Relaxed structures from a DFT study of Ta vacancy in TaSi2 (P6222)

They can include metastable forms and reference structures, such as a clean host or a free molecule. Learned potentials proposed many of the starting structures, and made any amorphous part.

A periodic cell (Si108Ta53), relaxed in r2SCAN:
161
Lattice="0 0 -13.1139 -7.1649 -12.41 0 -14.3298 0 0" pbc="T T T"
Si -20.361 -11.765 -12.028
Si -15.584 -11.757 -12.024
Si -10.809 -11.761 -12.024
Ta -8.363 -10.351 -12.025
Ta -17.915 -10.349 -12.026
Ta -13.135 -10.342 -12.027
Si -15.455 -8.927 -12.027
Si -10.7 -8.932 -12.018
Si -5.915 -8.937 -12.025
Si -17.98 -7.624 -12.035
Si -13.197 -7.62 -12.021
Si -8.427 -7.627 -12.025
Ta -15.523 -6.208 -12.022
Ta -10.751 -6.209 -12.023
Ta -5.979 -6.21 -12.03
Si -13.079 -4.805 -12.029
Si -8.301 -4.795 -12.027
Si -3.524 -4.801 -12.029
Si -15.584 -3.497 -12.035
Si -10.811 -3.489 -12.028
Si -6.035 -3.486 -12.032
Ta -13.138 -2.079 -12.033
Ta -8.362 -2.071 -12.031
Ta -3.586 -2.076 -12.031
Si -10.688 -0.657 -12.03
Si -5.918 -0.658 -12.029
Si -1.136 -0.666 -12.027
Ta -16.731 -8.275 -9.874
Si -4.79 -6.978 -9.855
Si -16.741 -5.463 -9.867
Ta -4.785 -4.136 -9.854
Ta -14.335 -12.401 -9.836
Si -16.714 -11.09 -9.839
Si -11.944 -11.094 -9.837
Si -7.166 -11.109 -9.842
Si -19.107 -9.587 -9.831
Si -14.344 -9.567 -9.835
Si -9.56 -9.592 -9.839
Ta -11.951 -8.278 -9.821
Ta -7.174 -8.283 -9.841
Si -14.357 -6.971 -9.803
Si -9.56 -6.967 -9.837
Si -11.949 -5.457 -9.835
Si -7.171 -5.453 -9.846
Ta -14.334 -4.146 -9.841
Ta -9.553 -4.14 -9.843
Si -11.937 -2.826 -9.849
Si -7.168 -2.827 -9.844
Si -2.387 -2.844 -9.844
Si -14.332 -1.325 -9.842
Si -9.545 -1.306 -9.84
Si -4.778 -1.31 -9.844
Ta -11.943 -0.007 -9.841
Ta -2.389 -0.013 -9.839
Si -17.85 -11.752 -7.661
Si -13.078 -11.757 -7.663
Si -8.3 -11.775 -7.654
Ta -20.305 -10.354 -7.653
Ta -15.527 -10.32 -7.681
Ta -10.752 -10.346 -7.652
Si -8.417 -8.941 -7.653
Si -5.91 -7.633 -7.653
Ta -8.352 -6.213 -7.656
Ta -3.618 -6.221 -7.707
Si -15.609 -4.894 -7.662
Si -10.797 -4.785 -7.655
Si -6.03 -4.804 -7.663
Si -13.067 -3.463 -7.674
Si -8.292 -3.479 -7.657
Si -3.543 -3.495 -7.665
Ta -15.521 -2.105 -7.652
Ta -10.739 -2.066 -7.662
Ta -5.968 -2.075 -7.66
Si -13.19 -0.663 -7.658
Si -3.639 -0.667 -7.652
Si -17.916 -8.937 -7.639
Si -13.276 -8.894 -7.608
Si -15.579 -7.584 -7.569
Si -10.683 -7.628 -7.649
Ta -13.142 -6.175 -7.625
Si -8.418 -0.622 -7.632
Si -20.352 -11.754 -5.469
Si -10.814 -11.767 -5.464
Si -15.558 -11.609 -5.453
Ta -17.955 -10.361 -5.473
Ta -13.1 -10.36 -5.476
Ta -8.354 -10.354 -5.47
Si -10.679 -8.934 -5.47
Si -5.874 -8.912 -5.468
Si -17.834 -7.667 -5.486
Si -13.094 -7.687 -5.486
Si -8.402 -7.626 -5.473
Ta -10.711 -6.203 -5.471
Ta -5.971 -6.218 -5.471
Si -14.931 -6 -5.49
Si -3.515 -4.869 -5.493
Si -8.279 -4.797 -5.469
Si -12.876 -4.703 -5.467
Si -15.592 -3.487 -5.462
Si -6.007 -3.497 -5.479
Si -10.726 -3.446 -5.469
Ta -13.11 -2.069 -5.473
Ta -8.338 -2.058 -5.47
Ta -3.568 -2.114 -5.47
Si -5.921 -0.657 -5.477
Si -1.125 -0.677 -5.469
Si -10.657 -0.639 -5.476
Si -14.407 -9.553 -3.396
Si -11.951 -11.095 -3.273
Si -7.167 -11.112 -3.283
Si -16.697 -11.039 -3.305
Si -19.116 -9.586 -3.283
Si -9.554 -9.593 -3.281
Ta -11.931 -8.268 -3.275
Ta -7.177 -8.289 -3.282
Si -14.408 -6.976 -3.306
Si -9.546 -6.976 -3.275
Si -4.764 -6.99 -3.302
Si -16.683 -5.586 -3.327
Si -11.903 -5.47 -3.267
Si -7.155 -5.464 -3.284
Ta -14.309 -4.195 -3.316
Ta -4.761 -4.163 -3.296
Ta -9.533 -4.136 -3.278
Si -2.374 -2.87 -3.277
Si -11.922 -2.833 -3.287
Si -7.149 -2.838 -3.286
Si -14.326 -1.331 -3.289
Si -9.54 -1.3 -3.285
Si -4.775 -1.324 -3.288
Ta -11.937 -0.008 -3.292
Ta -7.161 -0.012 -3.286
Ta -2.385 -0.021 -3.287
Ta -16.747 -8.281 -3.204
Si -17.843 -11.756 -1.109
Si -13.082 -11.756 -1.101
Si -8.303 -11.768 -1.099
Ta -5.98 -10.352 -1.098
Ta -15.523 -10.345 -1.089
Ta -10.752 -10.344 -1.096
Si -17.979 -8.937 -1.088
Si -13.221 -8.944 -1.136
Si -8.421 -8.938 -1.092
Si -15.47 -7.628 -1.068
Si -10.692 -7.622 -1.089
Si -5.917 -7.624 -1.103
Ta -13.128 -6.217 -1.103
Ta -8.352 -6.213 -1.095
Ta -3.593 -6.213 -1.092
Si -15.592 -4.808 -1.114
Si -10.796 -4.794 -1.096
Si -6.021 -4.8 -1.104
Si -13.081 -3.499 -1.11
Si -8.292 -3.487 -1.096
Si -3.521 -3.501 -1.103
Ta -15.526 -2.082 -1.1
Ta -10.746 -2.072 -1.1
Ta -5.965 -2.077 -1.099
Si -13.192 -0.664 -1.103
Si -8.418 -0.655 -1.101
Si -3.641 -0.662 -1.101
